Relaxed structures from a DFT study of Zn on Zr's site in HfZrO4 (P-1)

They can include metastable forms and reference structures, such as a clean host or a free molecule. Learned potentials proposed many of the starting structures, and made any amorphous part.

A periodic cell (Hf12O48ZnZr11, charge -2), relaxed in r2SCAN:
72
Lattice="-6.0065 5.1987 -5.2178 -6.0416 -5.2094 -5.2139 -3.3502 0.0228 10.493" pbc="T T T"
O -8.464 -0.903 -7.019
Zn -10.14 0.166 -6.737
Hf -7.362 -2.378 -6.306
Hf -7.408 2.787 -6.281
O -9.101 1.759 -5.992
O -10.937 -1.266 -5.28
O -6.26 -3.946 -5.11
O -6.26 1.267 -5.089
O -11.489 1.375 -4.958
O -8.103 -1.758 -4.389
O -8.097 3.468 -4.392
Hf -9.848 -2.789 -4.122
Hf -9.814 2.355 -4.131
Zr -12.029 -0.195 -3.689
Zr -6.909 -0.245 -3.672
O -8.632 0.864 -3.385
O -5.304 -1.368 -2.707
O -10.456 -1.349 -2.678
O -5.373 3.778 -2.745
O -5.888 -3.845 -2.512
O -5.824 1.326 -2.464
O -10.93 1.343 -2.42
O -12.778 -0.864 -1.752
O -7.622 -0.897 -1.761
O -2.504 -0.862 -1.794
O -7.646 4.333 -1.764
Zr -14.516 0.227 -1.472
Zr -9.338 0.226 -1.462
Zr -4.242 0.227 -1.499
Hf -6.417 -2.454 -1.07
Hf -6.421 2.866 -1.067
O -8.204 -3.451 -0.779
O -8.148 1.749 -0.766
O -3.049 1.748 -0.799
O -10.044 -1.268 -0.07
O -4.897 -1.256 -0.096
O -5.367 1.288 0.14
O -10.475 1.3 0.166
O -12.362 -1.747 0.847
O -7.244 -1.708 0.835
O -7.216 3.496 0.831
Hf -8.941 -2.799 1.123
Hf -8.919 2.405 1.126
Zr -6.031 -0.224 1.536
Zr -11.195 -0.208 1.593
Zr -0.856 -0.209 1.553
O -7.797 -4.322 1.827
O -12.865 0.897 1.767
O -7.751 0.899 1.833
O -2.644 0.878 1.8
O -4.461 -1.357 2.516
O -9.524 -1.347 2.54
O -9.565 3.868 2.524
O -10.097 -3.827 2.77
O -10.053 1.378 2.786
O -4.945 1.38 2.75
O -6.742 -0.853 3.471
Zr -3.352 0.245 3.711
Zr -8.488 0.234 3.752
Hf -5.579 -2.381 4.173
Hf -5.571 2.84 4.168
O -7.314 -3.432 4.432
O -7.289 1.755 4.447
O -4.009 -1.257 5.13
O -9.126 3.934 5.146
O -9.139 -1.256 5.169
O -4.482 1.296 5.364
O -6.327 -1.722 6.068
Hf -8.05 -2.839 6.389
Hf -8.054 2.407 6.362
Zr -5.142 -0.206 6.776
O -6.872 0.894 7.06

A periodic cell (Hf12O48ZnZr11), relaxed in r2SCAN:
72
Lattice="-6.0065 5.1987 -5.2178 -6.0416 -5.2094 -5.2139 -3.3502 0.0228 10.493" pbc="T T T"
O -8.513 -0.921 -7.048
O -9.187 1.694 -6.858
Zn -10.299 -0.081 -6.671
Hf -7.396 -2.393 -6.295
O -10.966 -1.329 -5.265
O -6.278 -3.94 -5.111
O -6.28 1.274 -5.112
O -11.32 1.339 -5.009
O -8.191 3.325 -4.564
O -8.124 -1.757 -4.393
Hf -9.857 -2.813 -4.108
Hf -4.777 -2.792 -4.075
Hf -9.918 2.426 -3.978
Zr -12.027 -0.214 -3.683
Zr -6.956 -0.221 -3.68
O -8.692 0.87 -3.441
O -10.474 -1.349 -2.676
O -5.334 -1.335 -2.69
O -5.372 3.816 -2.747
O -5.872 -3.872 -2.563
O -5.838 1.336 -2.478
O -10.955 1.35 -2.373
O -7.703 4.239 -1.865
O -12.818 -0.932 -1.809
O -7.65 -0.927 -1.786
O -2.489 -0.83 -1.806
Zr -9.351 0.202 -1.457
Zr -4.244 0.234 -1.49
Zr -14.492 0.24 -1.446
Hf -6.398 -2.456 -1.08
Hf -6.454 2.835 -1.076
O -8.151 1.706 -0.755
O -3.054 1.736 -0.774
O -8.128 -3.539 -0.741
O -10.032 -1.285 -0.061
O -4.866 -1.291 -0.084
O -5.379 1.266 0.139
O -10.465 1.279 0.211
O -7.225 -1.701 0.783
O -12.428 -1.597 0.821
O -7.264 3.561 0.776
Hf -8.907 -2.809 1.123
Hf -8.899 2.395 1.122
Zr -6.046 -0.222 1.537
Zr -0.916 -0.239 1.508
Zr -11.109 -0.246 1.631
O -2.658 0.838 1.796
O -7.702 -4.23 1.927
O -7.696 0.93 1.873
O -12.573 1.307 2.176
O -9.539 -1.333 2.533
O -9.567 3.868 2.528
O -4.481 -1.35 2.565
O -10.052 -3.821 2.783
O -9.967 1.363 2.787
O -4.929 1.364 2.78
O -6.803 -0.966 3.43
Zr -3.345 0.235 3.737
Zr -8.449 0.229 3.783
Hf -10.672 2.85 4.092
Hf -5.571 2.849 4.181
Hf -5.603 -2.389 4.259
O -7.249 1.715 4.512
O -7.204 -3.626 4.712
O -4.036 -1.268 5.149
O -9.164 3.936 5.134
O -9.149 -1.282 5.187
O -4.452 1.316 5.384
O -6.41 -1.605 6.047
Hf -8.061 2.414 6.369
Zr -5.153 -0.168 6.777
O -6.845 0.977 7.111

A periodic cell (Hf12O48ZnZr11, charge +2), relaxed in r2SCAN:
72
Lattice="-6.0065 5.1987 -5.2178 -6.0416 -5.2094 -5.2139 -3.3502 0.0228 10.493" pbc="T T T"
O -9.149 0.534 -7.068
Zn -11.049 0.062 -6.595
Hf -7.259 -2.581 -6.218
O -8.942 1.672 -6.214
O -10.982 -1.356 -5.257
O -6.274 -3.954 -5.122
O -6.216 1.267 -5.114
O -11.411 1.312 -5.024
O -8.142 -1.657 -4.558
O -8.14 3.379 -4.527
Hf -9.837 -2.79 -4.149
Hf -4.747 -2.761 -4.084
Hf -9.886 2.375 -4.072
Zr -12.018 -0.256 -3.653
Zr -6.914 -0.207 -3.708
O -8.64 0.888 -3.434
O -10.431 -1.384 -2.681
O -5.303 -1.333 -2.687
O -5.39 3.779 -2.739
O -5.905 -3.811 -2.574
O -5.799 1.301 -2.479
O -10.933 1.336 -2.43
O -7.657 -0.946 -1.853
O -2.44 -0.874 -1.784
O -7.653 4.271 -1.822
O -12.733 -0.929 -1.747
Zr -14.416 0.195 -1.458
Zr -9.333 0.204 -1.524
Zr -4.203 0.192 -1.507
Hf -6.465 -2.393 -1.071
Hf -6.45 2.753 -1.071
O -3.05 1.833 -0.898
O -8.132 1.675 -0.757
O -8.161 -3.529 -0.731
O -9.984 -1.286 -0.062
O -4.886 -1.315 -0.098
O -5.325 1.241 0.13
O -10.446 1.265 0.135
O -7.268 -1.689 0.799
O -7.233 3.495 0.812
O -12.324 -1.675 0.956
Hf -8.904 -2.86 1.124
Hf -8.877 2.391 1.111
Zr -0.952 -0.301 1.499
Zr -11.017 -0.198 1.451
Zr -6.02 -0.233 1.537
O -2.638 0.867 1.761
O -7.681 -4.268 1.91
O -7.74 0.867 1.868
O -12.695 0.988 1.995
O -4.458 -1.379 2.518
O -9.488 3.85 2.533
O -9.816 -1.349 2.669
O -10.002 -3.889 2.776
O -4.931 1.34 2.767
O -10.024 1.354 2.758
O -6.8 -0.967 3.447
Zr -3.34 0.212 3.719
Zr -8.431 0.238 3.781
Hf -10.533 2.873 4.134
Hf -5.579 -2.402 4.208
Hf -5.521 2.785 4.186
O -7.24 1.739 4.498
O -7.209 -3.599 4.673
O -4.018 -1.29 5.13
O -9.085 -1.311 5.2
O -9.076 3.942 5.167
O -4.445 1.288 5.385
O -6.326 -1.734 6.103
Hf -7.999 2.391 6.402
Zr -5.116 -0.219 6.782
O -6.832 0.876 7.07

A periodic cell (Hf12O48ZnZr11, charge +4), relaxed in r2SCAN:
72
Lattice="-6.0065 5.1987 -5.2178 -6.0416 -5.2094 -5.2139 -3.3502 0.0228 10.493" pbc="T T T"
O -10.952 0.129 -7.901
O -8.501 -0.82 -6.988
Hf -7.388 -2.388 -6.292
Hf -7.342 2.788 -6.341
O -9.121 1.83 -6.075
Zn -9.853 0.103 -5.997
O -10.946 -1.279 -5.24
O -11.434 1.33 -5.108
O -6.274 1.263 -5.146
O -6.295 -3.881 -5.023
O -8.152 -1.681 -4.417
O -8.133 3.44 -4.434
Hf -9.867 -2.778 -4.082
Hf -9.877 2.431 -4.121
Zr -12.079 -0.178 -3.656
Zr -6.962 -0.197 -3.669
O -8.694 0.87 -3.475
O -5.222 3.849 -2.775
O -5.478 -1.66 -2.684
O -10.472 -1.325 -2.661
O -10.965 1.394 -2.49
O -5.801 1.469 -2.507
O -2.524 -0.857 -1.766
O -7.538 4.391 -1.828
O -12.784 -0.852 -1.729
O -7.629 -0.761 -1.721
Zr -9.418 0.242 -1.479
Zr -4.227 0.269 -1.488
Zr -14.519 0.226 -1.446
Hf -6.483 2.836 -0.999
Hf -6.516 -2.277 -0.903
O -8.157 -3.437 -0.777
O -8.219 1.802 -0.798
O -3.059 1.753 -0.798
O -4.916 -1.19 -0.053
O -10.032 -1.25 -0.047
O -10.559 1.283 0.147
O -5.38 1.34 0.145
O -7.249 3.512 0.841
O -12.333 -1.768 0.88
O -7.259 -1.664 0.885
Hf -8.979 2.422 1.116
Hf -8.976 -2.798 1.15
Zr -1.02 -0.263 1.417
Zr -11.156 -0.236 1.572
Zr -6.011 -0.133 1.583
O -13.317 0.643 1.64
O -7.804 -4.306 1.833
O -7.77 0.932 1.821
O -2.602 0.924 1.802
O -9.616 -1.333 2.542
O -4.424 -1.31 2.537
O -9.571 3.874 2.544
O -10.118 1.371 2.725
O -10.11 -3.831 2.799
O -4.902 1.382 2.765
O -6.76 -0.838 3.485
Zr -3.329 0.241 3.745
Zr -8.502 0.259 3.706
Hf -5.539 -2.353 4.136
Hf -5.535 2.844 4.168
O -7.3 -3.406 4.39
O -7.27 1.755 4.416
O -3.996 -1.24 5.138
O -9.15 3.94 5.148
O -9.148 -1.227 5.151
O -4.456 1.31 5.37
O -6.266 -1.775 6.097
Hf -8.048 -2.604 6.165
Hf -8.001 2.35 6.257
Zr -5.112 -0.172 6.781
O -6.93 0.797 7.02

A periodic cell (Hf12O48ZnZr11, charge -1, atomic moments summing to 0.9 μB), relaxed in r2SCAN:
72
Lattice="-6.0065 5.1987 -5.2178 -6.0416 -5.2094 -5.2139 -3.3502 0.0228 10.493" pbc="T T T"
O -8.474 -0.901 -7.032
Zn -10.15 0.142 -6.773
Hf -7.358 -2.383 -6.298
Hf -7.401 2.785 -6.285
O -9.097 1.738 -6
O -10.929 -1.253 -5.289
O -6.262 -3.932 -5.105
O -6.255 1.27 -5.091
O -11.487 1.39 -4.949
O -8.103 -1.742 -4.396
O -8.102 3.476 -4.402
Hf -9.844 -2.779 -4.117
Hf -9.82 2.364 -4.127
Zr -12.017 -0.183 -3.686
Zr -6.906 -0.232 -3.673
O -8.625 0.881 -3.385
O -5.308 -1.357 -2.703
O -10.453 -1.342 -2.679
O -5.362 3.79 -2.74
O -5.858 -3.847 -2.503
O -5.82 1.337 -2.465
O -10.922 1.35 -2.415
O -12.779 -0.87 -1.751
O -7.626 -0.901 -1.764
O -2.509 -0.869 -1.792
O -7.649 4.324 -1.775
Zr -14.517 0.217 -1.465
Zr -9.335 0.23 -1.461
Zr -4.242 0.232 -1.495
Hf -6.415 -2.442 -1.059
Hf -6.413 2.869 -1.067
O -8.187 -3.462 -0.766
O -8.141 1.749 -0.758
O -3.04 1.75 -0.794
O -10.036 -1.267 -0.068
O -4.894 -1.249 -0.091
O -5.36 1.3 0.141
O -10.468 1.302 0.172
O -12.357 -1.735 0.849
O -7.247 -1.692 0.831
O -7.212 3.515 0.828
Hf -8.937 -2.799 1.126
Hf -8.912 2.412 1.131
Zr -6.022 -0.215 1.539
Zr -11.161 -0.211 1.582
Zr -0.853 -0.209 1.551
O -12.876 0.884 1.76
O -7.74 0.911 1.843
O -2.621 0.897 1.807
O -7.777 -4.3 1.853
O -9.535 -1.343 2.541
O -4.454 -1.349 2.52
O -9.561 3.872 2.533
O -10.089 -3.829 2.779
O -10.051 1.375 2.783
O -4.934 1.38 2.752
O -6.752 -0.875 3.469
Zr -3.348 0.244 3.717
Zr -8.484 0.239 3.757
Hf -5.562 -2.375 4.181
Hf -5.562 2.839 4.168
O -7.286 -3.46 4.473
O -7.277 1.75 4.455
O -4.004 -1.257 5.135
O -9.131 -1.261 5.171
O -9.126 3.935 5.152
O -4.473 1.299 5.368
O -6.327 -1.714 6.075
Hf -8.06 -2.812 6.394
Hf -8.049 2.413 6.367
Zr -5.136 -0.2 6.78
O -6.863 0.905 7.069

A periodic cell (Hf12O48ZnZr11, charge +1, atomic moments summing to 0.9 μB), relaxed in r2SCAN:
72
Lattice="-6.0065 5.1987 -5.2178 -6.0416 -5.2094 -5.2139 -3.3502 0.0228 10.493" pbc="T T T"
Zn -10.761 0.065 -6.786
O -8.801 0.256 -6.437
Hf -7.248 -2.547 -6.213
O -8.821 1.544 -6.011
O -10.991 -1.336 -5.306
O -6.269 -3.951 -5.129
O -11.344 1.307 -5.066
O -6.217 1.275 -5.106
O -8.133 -1.688 -4.518
O -8.126 3.42 -4.511
Hf -9.854 -2.778 -4.162
Hf -9.862 2.375 -4.054
Zr -12.015 -0.228 -3.71
Zr -6.886 -0.233 -3.688
O -8.612 0.893 -3.404
O -10.432 -1.362 -2.712
O -5.289 -1.385 -2.686
O -5.398 3.752 -2.743
O -5.959 -3.848 -2.538
O -10.931 1.348 -2.451
O -5.797 1.282 -2.467
O -7.638 -0.937 -1.823
O -2.47 -0.934 -1.796
O -7.671 4.282 -1.817
O -12.706 -0.861 -1.742
Zr -14.408 0.231 -1.496
Zr -9.342 0.19 -1.508
Zr -4.215 0.178 -1.509
Hf -6.451 -2.429 -1.065
Hf -6.456 2.779 -1.077
O -3.053 1.843 -0.924
O -8.157 1.69 -0.759
O -8.198 -3.487 -0.747
O -10.019 -1.269 -0.062
O -4.879 -1.314 -0.092
O -5.334 1.242 0.119
O -10.498 1.279 0.126
O -7.263 -1.711 0.834
O -7.219 3.469 0.828
O -12.311 -1.752 0.952
Hf -8.96 -2.814 1.117
Hf -8.898 2.393 1.105
Zr -0.934 -0.264 1.52
Zr -6.037 -0.22 1.535
Zr -11.188 -0.097 1.499
O -2.653 0.872 1.747
O -7.727 -4.297 1.823
O -12.918 0.816 1.832
O -7.777 0.852 1.839
O -4.465 -1.363 2.519
O -9.484 3.878 2.531
O -9.879 -1.308 2.677
O -10.05 1.41 2.747
O -10.023 -3.866 2.763
O -4.944 1.366 2.751
O -6.774 -0.876 3.467
Zr -3.351 0.238 3.708
Zr -8.477 0.234 3.767
Hf -5.583 -2.374 4.173
Hf -5.542 2.808 4.181
Hf -10.501 2.906 4.157
O -7.299 -3.438 4.473
O -7.279 1.772 4.455
O -4.004 -1.269 5.128
O -9.091 -1.286 5.202
O -9.058 3.961 5.162
O -4.473 1.286 5.371
O -6.288 -1.776 6.1
Hf -8.022 -2.829 6.416
Hf -7.987 2.376 6.39
Zr -5.115 -0.229 6.77
O -6.856 0.824 7.048

A periodic cell (Hf12O48ZnZr11, charge +3, atomic moments summing to 0.9 μB), relaxed in r2SCAN:
72
Lattice="-6.0065 5.1987 -5.2178 -6.0416 -5.2094 -5.2139 -3.3502 0.0228 10.493" pbc="T T T"
O -9.178 0.533 -7.028
Zn -11.096 0.042 -6.599
Hf -7.257 -2.576 -6.22
O -8.963 1.661 -6.193
O -11.005 -1.323 -5.286
O -6.276 -3.94 -5.091
O -11.415 1.271 -5.084
O -6.216 1.271 -5.12
O -8.164 -1.624 -4.591
O -8.14 3.388 -4.52
Hf -9.813 -2.794 -4.147
Hf -9.87 2.381 -4.088
Zr -6.923 -0.197 -3.722
Zr -12.053 -0.27 -3.626
O -8.641 0.905 -3.433
O -10.444 -1.388 -2.704
O -5.333 -1.35 -2.693
O -5.361 3.807 -2.705
O -5.886 -3.852 -2.529
O -10.956 1.338 -2.469
O -5.808 1.318 -2.49
O -7.686 -0.948 -1.875
O -2.453 -0.885 -1.784
O -7.632 4.287 -1.816
O -12.739 -0.936 -1.738
Zr -9.36 0.199 -1.538
Zr -4.199 0.191 -1.514
Zr -14.419 0.199 -1.441
Hf -6.502 -2.36 -1.065
Hf -6.487 2.724 -1.072
O -3.051 1.832 -0.899
O -8.156 1.668 -0.761
O -8.166 -3.53 -0.724
O -9.99 -1.291 -0.066
O -4.899 -1.312 -0.101
O -10.46 1.26 0.124
O -5.322 1.266 0.128
O -7.26 -1.697 0.797
O -7.22 3.459 0.824
O -12.333 -1.672 0.957
Hf -8.912 -2.857 1.132
Hf -8.894 2.377 1.122
Zr -0.972 -0.3 1.487
Zr -11.027 -0.198 1.451
Zr -6.014 -0.228 1.55
O -2.621 0.89 1.764
O -7.686 -4.271 1.917
O -7.742 0.858 1.865
O -12.697 0.993 2.048
O -4.438 -1.381 2.514
O -9.487 3.843 2.545
O -9.829 -1.349 2.668
O -10 -3.893 2.786
O -10.031 1.349 2.759
O -4.925 1.33 2.77
O -6.803 -0.978 3.436
Zr -3.34 0.209 3.728
Zr -8.437 0.23 3.772
Hf -10.538 2.861 4.13
Hf -5.578 -2.401 4.195
Hf -5.517 2.772 4.181
O -7.236 1.73 4.505
O -7.203 -3.606 4.677
O -4.012 -1.294 5.135
O -9.08 -1.312 5.202
O -9.088 3.939 5.182
O -4.446 1.284 5.394
O -6.323 -1.729 6.089
Hf -8.066 -2.725 6.402
Hf -7.979 2.383 6.389
Zr -5.111 -0.225 6.79
O -6.837 0.865 7.071

A periodic cell (Hf12O48ZnZr11, charge +3, atomic moments summing to 0.9 μB), relaxed in r2SCAN:
72
Lattice="-6.0065 5.1987 -5.2178 -6.0416 -5.2094 -5.2139 -3.3502 0.0228 10.493" pbc="T T T"
O -10.955 0.126 -7.892
O -8.487 -0.801 -6.984
Hf -7.392 -2.389 -6.287
Hf -7.337 2.8 -6.346
O -9.115 1.824 -6.074
Zn -9.853 0.098 -5.996
O -10.946 -1.28 -5.245
O -11.431 1.33 -5.11
O -6.276 1.264 -5.143
O -6.298 -3.883 -5.018
O -8.153 -1.685 -4.42
O -8.133 3.437 -4.443
Hf -9.868 -2.779 -4.085
Hf -9.875 2.428 -4.117
Zr -12.09 -0.188 -3.655
Zr -6.97 -0.202 -3.665
O -8.702 0.863 -3.48
O -5.231 3.838 -2.775
O -5.478 -1.668 -2.686
O -10.47 -1.326 -2.663
O -10.969 1.395 -2.489
O -5.804 1.467 -2.505
O -2.516 -0.85 -1.769
O -7.526 4.407 -1.825
O -12.771 -0.837 -1.724
O -7.624 -0.751 -1.724
Zr -14.504 0.23 -1.45
Zr -9.409 0.25 -1.479
Zr -4.221 0.269 -1.49
Hf -6.498 2.838 -0.994
Hf -6.531 -2.271 -0.906
O -8.168 -3.428 -0.782
O -8.231 1.814 -0.804
O -3.068 1.763 -0.804
O -4.914 -1.194 -0.058
O -10.029 -1.247 -0.049
O -10.56 1.282 0.148
O -5.384 1.334 0.147
O -7.236 3.497 0.846
O -12.329 -1.769 0.886
O -7.251 -1.677 0.886
Hf -8.97 -2.806 1.149
Hf -8.965 2.419 1.111
Zr -1.03 -0.27 1.42
Zr -11.15 -0.237 1.569
Zr -6.02 -0.137 1.586
O -13.321 0.645 1.652
O -7.813 -4.317 1.829
O -7.778 0.916 1.82
O -2.612 0.915 1.796
O -9.615 -1.337 2.543
O -4.422 -1.31 2.533
O -9.566 3.872 2.54
O -10.117 1.374 2.725
O -10.11 -3.829 2.802
O -4.905 1.385 2.767
O -6.749 -0.826 3.492
Zr -3.322 0.247 3.745
Zr -8.488 0.266 3.706
Hf -5.547 -2.349 4.134
Hf -5.542 2.853 4.168
O -7.305 -3.398 4.394
O -7.277 1.771 4.417
O -3.999 -1.237 5.136
O -9.146 3.944 5.147
O -9.148 -1.225 5.151
O -4.46 1.311 5.373
O -6.26 -1.79 6.106
Hf -8.047 -2.607 6.158
Hf -7.993 2.344 6.254
Zr -5.112 -0.179 6.784
O -6.933 0.789 7.019

A periodic cell (Hf24O96ZnZr23, charge -2), relaxed in r2SCAN:
144
Lattice="4.2063 -10.4216 -5.2528 -4.2767 -10.3946 5.2606 -6.9153 -0.0147 -10.4522" pbc="T T T"
Zr -3.547 -10.644 -14.136
O -2.557 -9.063 -13.005
O -4.295 -6.124 -12.261
O -4.341 -11.308 -12.247
Zn -0.798 -10.273 -12.004
Hf -3.114 -12.778 -11.552
Hf -3.087 -7.679 -11.559
O -4.864 -13.886 -11.26
O -4.869 -8.682 -11.264
O -6.74 -16.901 -10.557
O -6.725 -11.702 -10.559
O -1.593 -11.704 -10.554
O -6.708 -6.502 -10.56
O -6.673 -1.296 -10.57
O -2.145 -9.062 -10.246
O -3.918 -12.145 -9.652
O -3.913 -6.94 -9.653
O -3.922 -17.366 -9.646
Hf -5.613 -13.235 -9.367
Hf -0.484 -8.079 -9.416
Hf -5.6 -8.039 -9.363
Hf -5.596 -2.838 -9.351
Hf -5.639 -18.482 -9.323
Zr -2.689 -10.628 -8.97
Zr -7.847 -15.861 -8.905
Zr -2.728 -15.855 -8.941
Zr -7.842 -10.644 -8.917
Zr -2.693 -5.459 -8.949
Zr -7.82 -5.442 -8.913
O -4.456 -14.745 -8.654
O -4.457 -9.554 -8.651
O 0.701 -9.562 -8.661
O -4.419 -4.347 -8.651
O -1.114 -11.776 -7.952
O -1.11 -6.586 -7.97
O -6.273 -1.438 -7.969
O -6.251 -16.977 -7.938
O -6.262 -11.78 -7.945
O -6.244 -6.587 -7.943
O -6.763 -14.268 -7.706
O -1.633 -14.261 -7.73
O -6.759 -9.07 -7.704
O -1.596 -9.082 -7.698
O -6.731 -3.893 -7.697
O -3.44 -16.48 -7.012
O -8.566 -11.291 -6.998
O -3.429 -11.294 -7.02
O 1.711 -11.305 -7.037
O -8.546 -6.091 -6.999
O -3.413 -6.101 -7.02
Zr -5.181 -15.401 -6.73
Zr -5.16 -10.199 -6.732
Zr -0.02 -10.202 -6.746
Zr -5.142 -4.991 -6.732
Hf -2.344 -18.046 -6.3
Hf -7.396 -12.806 -6.289
Hf -2.263 -12.8 -6.317
Hf -7.381 -7.609 -6.286
Hf -2.238 -7.608 -6.318
O -4.031 -19.067 -6.007
O -9.116 -13.887 -6.016
O -3.982 -13.876 -6.025
O -9.112 -8.658 -6.028
O -3.956 -8.684 -6.023
O 1.173 -8.68 -6.041
O -3.943 -3.484 -6.023
O -5.842 -16.883 -5.323
O -0.715 -16.909 -5.344
O -5.83 -11.696 -5.325
O -0.688 -11.7 -5.339
O -5.802 -6.491 -5.329
O -0.673 -6.503 -5.348
O -6.306 -14.338 -5.092
O -1.167 -14.344 -5.113
O -6.278 -9.132 -5.097
O -1.145 -9.142 -5.101
O -1.121 -3.954 -5.11
O -6.269 -3.935 -5.093
O -3.032 -17.359 -4.4
O -8.15 -12.176 -4.4
O -3.008 -12.157 -4.412
O 2.126 -12.158 -4.431
O -2.994 -6.956 -4.413
O 2.138 -6.957 -4.435
O -2.963 -1.767 -4.405
Hf -4.738 -13.225 -4.123
Hf 0.415 -13.229 -4.145
Hf -4.724 -8.03 -4.123
Hf 0.425 -8.037 -4.138
Hf -4.714 -2.792 -4.143
Zr -1.835 -15.85 -3.709
Zr -6.998 -10.635 -3.654
Zr -1.816 -10.642 -3.7
Zr -1.809 -5.432 -3.704
O -8.67 -9.536 -3.472
O 1.568 -14.751 -3.437
O -3.562 -14.74 -3.418
O 1.576 -9.553 -3.438
O -3.539 -9.536 -3.418
O -3.538 -4.335 -3.422
O -0.249 -16.977 -2.725
O -5.317 -11.774 -2.713
O -0.238 -11.776 -2.727
O -5.353 -6.56 -2.72
O -0.22 -6.573 -2.73
O -0.758 -19.465 -2.496
O -5.869 -14.261 -2.473
O -0.732 -14.264 -2.489
O -5.844 -9.05 -2.475
O -0.727 -9.058 -2.488
O -0.696 -3.858 -2.489
O -2.553 -16.49 -1.78
O -7.607 -11.308 -1.776
O -2.534 -11.284 -1.775
O -2.527 -6.085 -1.782
Zr -4.292 -15.4 -1.502
Zr 0.857 -15.385 -1.505
Zr -4.282 -10.193 -1.503
Zr 0.867 -10.188 -1.518
Zr -4.265 -4.989 -1.506
Zr 0.901 -5.004 -1.52
Hf -1.379 -18.003 -1.071
Hf -6.509 -12.782 -1.068
Hf -1.37 -12.805 -1.076
Hf -1.358 -7.596 -1.076
Hf -1.332 -2.392 -1.068
O -3.091 -13.877 -0.79
O -3.077 -8.672 -0.791
O -3.055 -3.471 -0.791
O -4.922 -11.693 -0.084
O -0.299 -19.542 0.111
O -0.279 -14.332 0.129
O -5.396 -9.136 0.143
O -0.272 -9.131 0.126
O -0.242 -3.932 0.126
O -2.122 -12.155 0.829
O -2.108 -6.947 0.825
Hf -3.844 -13.232 1.116
Hf -3.834 -8.015 1.104
Zr -6.064 -10.634 1.548
O -2.669 -14.743 1.817
O -2.666 -9.537 1.807
O -4.474 -11.763 2.528
Zr -3.381 -10.173 3.741
